Relaxed structures: P63mc MgTe(10-10) on P-3m1 MgAl2C2(0001)

2 cells of MgTe(10-10) on 7 of MgAl2C2(0001), with [1-21-3] along [5-4-10]; the film is strained by +3.7% and −2.2% in the plane and −0.4% along its normal. The learned potential PET-MAD placed the film on the substrate, for up to three pairs of terminations. DFT then relaxed up to 6 Å on each side of the interface, with the rest of the substrate held and the rest of the film rigid, and the same atoms of each slab alone.

The interface (56 Al, 56 C, 48 Mg and 20 Te atoms), relaxed in r2SCAN+rVV10:
180
Lattice="-1.6831 8.7457 0 -6.7324 -5.8304 0 0 0 56" pbc="T T F"
Al -6.733 -1.94 7.455
Al -3.367 -1.94 7.455
Al -5.05 0.975 7.455
Al -1.684 0.975 7.455
Al -6.733 3.891 7.455
Al -3.367 3.891 7.455
Al -1.684 6.806 7.455
C -6.733 -3.885 7.886
C -5.05 -0.969 7.886
C -1.683 -0.969 7.886
C -6.733 1.946 7.886
C -3.367 1.946 7.886
C -5.05 4.861 7.886
C -1.683 4.861 7.886
Mg -6.732 -5.827 9.472
Mg -5.048 -2.911 9.472
Mg -6.732 0.004 9.472
Mg -3.365 0.004 9.472
Mg -5.048 2.919 9.472
Mg -1.682 2.919 9.472
Mg -3.365 5.834 9.472
C -6.732 -1.942 11.028
C -3.366 -1.942 11.028
C -5.049 0.973 11.028
C -1.682 0.973 11.028
C -6.732 3.888 11.028
C -3.365 3.888 11.028
C -1.682 6.803 11.028
Al -6.733 -3.886 11.489
Al -5.05 -0.971 11.489
Al -1.684 -0.971 11.489
Al -6.733 1.945 11.489
Al -3.367 1.945 11.489
Al -5.05 4.86 11.489
Al -1.684 4.86 11.489
Al -6.732 -1.943 13.221
Al -3.366 -1.944 13.221
Al -5.049 0.972 13.221
Al -1.683 0.972 13.221
Al -6.732 3.887 13.221
Al -3.366 3.887 13.221
Al -1.683 6.802 13.221
C -6.732 -3.887 13.685
C -5.049 -0.972 13.685
C -1.683 -0.972 13.685
C -6.732 1.944 13.685
C -3.366 1.944 13.685
C -5.049 4.859 13.685
C -1.683 4.859 13.685
Mg -5.049 -2.915 15.239
Mg -6.732 0 15.239
Mg -3.366 0 15.239
Mg 0 0 15.239
Mg -5.049 2.915 15.239
Mg -1.683 2.915 15.239
Mg -3.366 5.831 15.239
C -6.732 -1.943 16.792
C -3.366 -1.944 16.792
C -5.049 0.972 16.792
C -1.683 0.972 16.792
C -6.732 3.887 16.792
C -3.366 3.887 16.792
C -1.683 6.802 16.792
Al -6.732 -3.887 17.257
Al -5.049 -0.972 17.257
Al -1.683 -0.972 17.257
Al -6.732 1.944 17.257
Al -3.366 1.944 17.257
Al -5.049 4.859 17.257
Al -1.683 4.859 17.257
Al -6.732 -1.943 18.981
Al -3.366 -1.944 18.981
Al -5.049 0.972 18.981
Al -1.683 0.972 18.981
Al -6.732 3.887 18.981
Al -3.366 3.887 18.981
Al -1.683 6.802 18.981
C -6.732 -3.887 19.445
C -5.049 -0.972 19.445
C -1.683 -0.972 19.445
C -6.732 1.944 19.445
C -3.366 1.944 19.445
C -5.049 4.859 19.445
C -1.683 4.859 19.445
Mg -5.049 -2.915 20.999
Mg -6.732 0 20.999
Mg -3.366 0 20.999
Mg 0 0 20.999
Mg -5.049 2.915 20.999
Mg -1.683 2.915 20.999
Mg -3.366 5.831 20.999
C -6.732 -1.943 22.552
C -3.366 -1.944 22.552
C -5.049 0.972 22.552
C -1.683 0.972 22.552
C -6.732 3.887 22.552
C -3.366 3.887 22.552
C -1.683 6.802 22.552
Al -6.732 -3.887 23.017
Al -5.049 -0.972 23.017
Al -1.683 -0.972 23.017
Al -6.732 1.944 23.017
Al -3.366 1.944 23.017
Al -5.049 4.859 23.017
Al -1.683 4.859 23.017
Al -3.367 -1.948 24.743
Al -1.678 0.968 24.747
Al -6.744 3.878 24.746
Al -3.355 3.896 24.749
Al -1.695 6.817 24.727
Al -6.735 -1.947 24.76
Al -5.036 0.966 24.769
C -6.736 -3.88 25.209
C -5.059 -0.972 25.248
C -1.687 -0.973 25.186
C -6.727 1.927 25.203
C -3.364 1.946 25.228
C -5.049 4.851 25.161
C -1.674 4.871 25.217
Mg -4.965 -2.972 26.742
Mg -6.857 0.068 26.71
Mg -5.046 3.027 26.73
Mg -3.237 -0.101 26.805
Mg -1.726 2.814 26.796
Mg -8.4 2.91 26.838
Mg -3.358 5.87 26.787
C -3.39 -1.968 28.195
C -6.676 3.851 28.152
C -1.658 0.949 28.319
C -3.356 3.897 28.277
C -1.644 6.809 28.322
Al -5.054 4.854 28.73
Al -1.721 4.893 28.814
Al -6.656 -4.028 28.925
C -6.761 -1.993 28.931
Al -5.002 -1.04 28.93
Al -1.705 -1.008 28.928
Al -6.721 1.979 28.895
Al -3.272 1.99 28.867
C -4.986 0.97 29.04
Mg -7.182 -2.178 31.181
Mg -4.55 0.869 31.247
Te -5.728 -4.511 31.623
Te -2.476 -1.22 31.571
Te -3.048 2.985 32.398
Mg -4.938 5.068 32.637
Te -6.67 0.033 32.794
Mg -1.815 7.947 32.946
Mg -2.555 2.215 35.132
Te -3.961 -2.965 35.254
Mg -5.815 -0.83 35.313
Te -0.722 0.084 35.461
Te -4.835 1.44 36.604
Mg -6.69 3.58 36.611
Te -1.468 4.356 36.604
Mg -3.323 6.495 36.611
Te -5.677 -4.392 39.212
Te -2.311 -1.476 39.212
Mg -4.163 0.666 39.204
Mg -0.797 3.581 39.204
Te -6.518 -0.017 40.532
Te -3.151 2.898 40.532
Mg -5.006 5.037 40.54
Mg -1.64 7.953 40.54
Te -3.994 -2.934 43.141
Mg -5.846 -0.792 43.133
Te -0.628 -0.019 43.141
Mg -2.48 2.123 43.133
Mg -6.66 3.543 44.408
Mg -3.294 6.459 44.408
Te -4.81 1.411 44.494
Te -1.444 4.326 44.494
Te -5.607 -4.472 47.051
Te -2.241 -1.557 47.051
Mg -4.155 0.647 47.165
Mg -0.789 3.562 47.165
Mg -8.002 1.692 47.717
Mg -4.636 4.607 47.717
Te -6.352 -0.218 48.59
Te -2.986 2.697 48.59

The strained slab of P63mc MgTe(10-10) alone (20 Mg and 20 Te atoms), relaxed in r2SCAN+rVV10:
40
Lattice="-1.6831 8.7457 0 -6.7324 -5.8304 0 0 0 30.72" pbc="T T F"
Te -5.514 -4.588 6.641
Te -2.148 -1.673 6.641
Mg -7.163 -2.675 7.513
Mg -3.797 0.24 7.513
Mg -5 5.023 8.066
Mg -1.634 7.938 8.066
Te -6.45 -0.095 8.185
Te -3.084 2.821 8.185
Te -3.969 -2.967 10.741
Te -0.603 -0.052 10.741
Mg -5.816 -0.834 10.823
Mg -2.45 2.082 10.823
Te -4.834 1.436 12.092
Mg -6.689 3.576 12.099
Te -1.468 4.351 12.092
Mg -3.323 6.491 12.099
Te -5.677 -4.396 14.7
Te -2.311 -1.48 14.7
Mg -4.163 0.662 14.693
Mg -0.797 3.577 14.693
Te -6.518 -0.021 16.021
Te -3.151 2.894 16.021
Mg -5.006 5.033 16.028
Mg -1.64 7.948 16.028
Te -3.994 -2.938 18.629
Mg -5.846 -0.796 18.621
Te -0.627 -0.023 18.629
Mg -2.48 2.119 18.621
Mg -6.66 3.539 19.896
Mg -3.294 6.454 19.896
Te -4.81 1.407 19.983
Te -1.444 4.322 19.983
Te -5.607 -4.476 22.54
Te -2.241 -1.561 22.54
Mg -4.155 0.642 22.653
Mg -0.789 3.558 22.653
Mg -8.002 1.688 23.206
Mg -4.636 4.603 23.206
Te -6.352 -0.222 24.079
Te -2.986 2.693 24.079
